Relaxed crystal structures

NaY2O2 (I4/mmm), relaxed in r2SCAN+rVV10:
{"group": "I4/mmm", "cell": {"a": 3.906, "c": 16.189}, "sites": [["Na", "2a", 0, 0, 0], ["Y", "4e", 0, 0, 0.3157], ["O", "4d", 0, 0.5, 0.25]]}

KTh2O2 (I4/mmm), relaxed in r2SCAN+rVV10:
{"group": "I4/mmm", "cell": {"a": 3.969, "c": 19.41}, "sites": [["K", "2a", 0, 0, 0], ["Th", "4e", 0, 0, 0.3161], ["O", "4d", 0, 0.5, 0.25]]}

RbLa2O2 (I4/mmm), relaxed in r2SCAN+rVV10:
{"group": "I4/mmm", "cell": {"a": 4.179, "c": 20.798}, "sites": [["Rb", "2a", 0, 0, 0], ["La", "4e", 0, 0, 0.3047], ["O", "4d", 0, 0.5, 0.25]]}

BaLa2O2 (I4/mmm), relaxed in r2SCAN+rVV10:
{"group": "I4/mmm", "cell": {"a": 4.203, "c": 18.884}, "sites": [["Ba", "2a", 0, 0, 0], ["La", "4e", 0, 0, 0.3098], ["O", "4d", 0, 0.5, 0.25]]}

SrLa2O2 (I4/mmm), relaxed in r2SCAN+rVV10:
{"group": "I4/mmm", "cell": {"a": 4.16, "c": 18.7}, "sites": [["Sr", "2a", 0, 0, 0], ["La", "4e", 0, 0, 0.3119], ["O", "4d", 0, 0.5, 0.25]]}

NaGd2O2 (I4/mmm), relaxed in r2SCAN+rVV10:
{"group": "I4/mmm", "cell": {"a": 3.95, "c": 16.206}, "sites": [["Na", "2a", 0, 0, 0], ["Gd", "4e", 0, 0, 0.3178], ["O", "4d", 0, 0.5, 0.25]]}

Gd2O2Te (I4/mmm), relaxed in r2SCAN+rVV10:
{"group": "I4/mmm", "cell": {"a": 3.947, "c": 12.525}, "sites": [["Te", "2a", 0, 0, 0], ["Gd", "4e", 0, 0, 0.3396], ["O", "4d", 0, 0.5, 0.25]]}

NaAc2O2 (I4/mmm), relaxed in r2SCAN+rVV10:
{"group": "I4/mmm", "cell": {"a": 4.243, "c": 17.529}, "sites": [["Na", "2a", 0, 0, 0], ["Ac", "4e", 0, 0, 0.3214], ["O", "4d", 0, 0.5, 0.25]]}

RbIr2B2 (I4/mmm), relaxed in r2SCAN+rVV10:
{"group": "I4/mmm", "cell": {"a": 3.943, "c": 12.2}, "sites": [["Rb", "2a", 0, 0, 0], ["B", "4e", 0, 0, 0.3049], ["Ir", "4d", 0, 0.5, 0.25]]}

CsIr2B2 (I4/mmm), relaxed in r2SCAN+rVV10:
{"group": "I4/mmm", "cell": {"a": 3.95, "c": 12.998}, "sites": [["Cs", "2a", 0, 0, 0], ["B", "4e", 0, 0, 0.3008], ["Ir", "4d", 0, 0.5, 0.25]]}

FrIr2B2 (I4/mmm), relaxed in r2SCAN+rVV10:
{"group": "I4/mmm", "cell": {"a": 3.958, "c": 13.303}, "sites": [["Fr", "2a", 0, 0, 0], ["B", "4e", 0, 0, 0.2991], ["Ir", "4d", 0, 0.5, 0.25]]}

CsIr2B2 (P4/mmm), relaxed in r2SCAN+rVV10:
{"group": "P4/mmm", "cell": {"a": 3.869, "c": 6.537}, "sites": [["Cs", "1a", 0, 0, 0], ["Ir", "2e", 0, 0.5, 0.5], ["B", "2h", 0.5, 0.5, 0.3618]]}

CsIr2B2 (I4/mmm), relaxed in r2SCAN+rVV10:
{"group": "I4/mmm", "cell": {"a": 3.466, "c": 15.121}, "sites": [["Cs", "2a", 0, 0, 0], ["Ir", "4e", 0, 0, 0.327], ["B", "4d", 0, 0.5, 0.25]]}
